Relaxed surfaces of HfTa3C2 (P-3m1)

Miller indices refer to the conventional cell with roughly a = 3.1 Å, c = 10.0 Å. A slab's termination, or an adsorbate's site, needn't be the most stable one. Unless it was free, the lattice is the bulk crystal's, which may come from another functional.

A (10-12) slab (10 C, 5 Hf and 15 Ta atoms), relaxed in r2SCAN:
30
Lattice="3.1366 0 0 0 11.3864 0 0 0 25.2302" pbc="T T F"
C 0 0.249 7.419
Ta 1.568 1.683 7.496
Hf 1.568 9.967 7.731
C 0 8.233 7.843
Ta 0 4.037 8.29
Ta 1.568 6.844 8.266
Ta 0 0.489 9.707
C 1.568 10.364 9.925
Hf 0 8.74 10.184
C 1.568 7.029 10.349
Ta 1.568 2.914 10.438
Ta 0 5.504 10.696
Ta 1.568 10.685 12.092
C 0 9.17 12.4
Ta 0 1.805 12.615
Hf 1.568 7.498 12.615
C 0 5.826 12.83
Ta 1.568 4.311 13.138
Ta 0 9.492 14.534
Ta 1.568 0.696 14.793
C 1.568 7.967 14.882
Hf 0 6.256 15.046
C 1.568 4.632 15.305
Ta 0 3.121 15.523
Ta 0 10.96 16.941
Ta 1.568 8.152 16.964
C 0 6.764 17.388
Hf 1.568 5.029 17.5
Ta 1.568 1.927 17.734
C 0 3.361 17.811

A (10-13) slab (20 C, 10 Hf and 30 Ta atoms), relaxed in r2SCAN:
60
Lattice="3.1366 0 0 0 25.8103 0 0 0 25.5315" pbc="T T F"
Ta 0 3.344 8.017
C 0 7.614 8.197
C 1.568 20.734 8.288
Ta 1.568 6.164 8.384
Hf 1.568 9.363 8.4
C 0 11.084 8.412
Ta 0 19.315 8.443
Hf 0 22.446 8.517
C 1.568 24.141 8.529
Ta 1.568 12.48 8.749
Ta 0 25.553 8.767
Ta 1.568 1.966 9.815
Ta 0 14.729 9.961
Ta 0 4.449 10.547
C 1.568 6.001 10.454
Ta 1.568 17.424 10.461
C 0 18.982 10.464
Hf 0 7.707 10.587
C 1.568 9.355 10.617
Ta 0 10.883 10.693
Hf 1.568 20.718 10.677
C 0 22.39 10.74
Ta 1.568 23.925 10.817
Ta 0 0.465 11.768
Ta 1.568 13.157 11.825
Ta 0 15.676 12.602
C 1.568 17.243 12.578
Ta 1.568 2.826 12.733
C 0 4.365 12.7
Hf 1.568 6.044 12.766
C 0 7.723 12.832
Ta 1.568 9.262 12.799
Hf 0 18.949 12.766
Ta 0 22.223 12.93
C 1.568 20.655 12.953
Ta 1.568 24.741 13.707
Ta 0 11.623 13.764
Ta 1.568 13.974 14.714
Ta 0 1.205 14.838
C 0 15.508 14.791
C 1.568 2.733 14.914
Hf 0 4.381 14.945
Hf 1.568 17.18 14.855
Ta 0 7.639 14.984
C 1.568 6.087 15.077
C 0 18.916 15.068
Ta 1.568 20.474 15.071
Ta 0 23.169 15.57
Ta 1.568 10.122 15.716
Ta 0 12.345 16.764
Ta 1.568 25.418 16.783
C 1.568 13.757 17.002
Hf 0 15.453 17.014
C 0 1.004 17.119
Hf 1.568 2.725 17.132
Ta 1.568 5.924 17.147
Ta 0 18.583 17.089
C 1.568 17.164 17.243
C 0 4.474 17.335
Ta 0 8.744 17.515

A (10-11) slab (20 C, 10 Hf and 30 Ta atoms), relaxed in r2SCAN:
60
Lattice="3.1366 0 0 0 20.7377 0 0 0 28.1075" pbc="T T F"
Ta 1.568 2.07 7.81
C 0 0.656 8.048
Ta 0 4.342 8.173
C 1.568 11.368 8.211
Ta 0 12.75 8.182
Hf 1.568 19.886 8.745
Hf 0 9.754 8.79
C 1.568 8.096 9.203
C 0 18.268 9.23
Ta 0 6.777 9.827
Ta 1.568 16.997 9.936
Ta 0 1.474 10.227
Ta 1.568 3.99 10.369
Ta 0 14.424 10.442
Ta 1.568 11.915 10.461
C 1.568 0.055 10.795
C 0 10.49 10.907
Hf 1.568 8.949 11.428
Hf 0 19.269 11.406
C 0 7.337 11.897
C 1.568 17.66 11.94
Ta 1.568 5.941 12.523
Ta 0 16.26 12.593
Ta 1.568 0.837 12.85
Ta 0 3.378 12.765
Ta 1.568 13.71 12.923
Ta 0 11.197 12.986
C 1.568 9.805 13.544
C 0 20.179 13.48
Hf 0 8.234 14.054
Hf 1.568 18.603 14.054
C 1.568 6.663 14.564
C 0 17.026 14.627
Ta 0 5.271 15.121
Ta 1.568 2.758 15.184
Ta 0 13.09 15.342
Ta 1.568 15.631 15.258
Ta 0 0.208 15.514
Ta 1.568 10.527 15.585
C 0 9.131 16.211
C 1.568 19.545 16.167
Hf 1.568 7.519 16.68
Hf 0 17.937 16.702
C 0 5.978 17.2
C 1.568 16.413 17.312
Ta 1.568 4.553 17.647
Ta 0 2.044 17.666
Ta 1.568 12.478 17.739
Ta 0 14.994 17.88
Ta 1.568 20.208 18.172
Ta 0 9.691 18.28
C 1.568 8.372 18.905
C 0 18.938 18.878
Hf 0 6.714 19.318
Hf 1.568 17.32 19.363
Ta 0 3.718 19.925
C 1.568 5.1 19.897
Ta 0 12.126 19.934
C 0 15.812 20.059
Ta 1.568 14.398 20.297
